Relaxed surfaces of Th2CN (R-3m)

Miller indices refer to the conventional cell with roughly a = 3.7 Å, c = 18.2 Å. A slab's termination, or an adsorbate's site, needn't be the most stable one. Unless it was free, the lattice is the bulk crystal's, which may come from another functional.

A (10-14) slab (3 C, 3 N and 6 Th atoms), relaxed in RPBE:
12
Lattice="3.7595 0 0 0 7.4852 0 0 0 20.9288" pbc="T T F"
C 1.88 1.803 7.933
Th 0 3.688 7.906
N 1.88 5.596 7.916
Th 0 7.439 7.933
Th 1.88 1.843 10.477
C 0 3.709 10.464
Th 1.88 5.575 10.452
N 0 7.451 10.464
N 1.88 1.822 13.013
Th 0 3.73 13.022
C 1.88 5.614 12.996
Th 0 7.464 12.995

A (10-14) slab with H added as an adsorbate (6 C, 1 H, 6 N and 12 Th atoms), relaxed in RPBE with the first 16 atoms held:
25
Lattice="-7.5191 0 0 -3.7595 -7.4852 0 0 0 20.9288" pbc="T T F"
C -9.399 -5.682 6.683
C -5.639 -5.682 6.683
Th -7.519 -3.798 6.656
Th -3.76 -3.798 6.656
N -5.639 -1.889 6.666
N -1.88 -1.889 6.666
Th -7.519 -0.047 6.683
Th -3.76 -0.047 6.683
Th -9.399 -5.643 9.227
Th -5.639 -5.643 9.227
C -7.519 -3.777 9.214
C -3.76 -3.777 9.214
Th -5.639 -1.91 9.202
Th -1.88 -1.91 9.202
N -7.519 -0.034 9.214
N -3.76 -0.034 9.214
Th -11.217 -7.467 11.703
Th -7.58 -7.467 11.703
N -9.398 -5.767 11.809
N -5.639 -5.503 11.791
Th -7.461 -3.795 11.753
Th -3.818 -3.795 11.753
C -5.639 -1.864 11.761
C -1.879 -1.887 11.783
H -1.88 -1.992 12.919
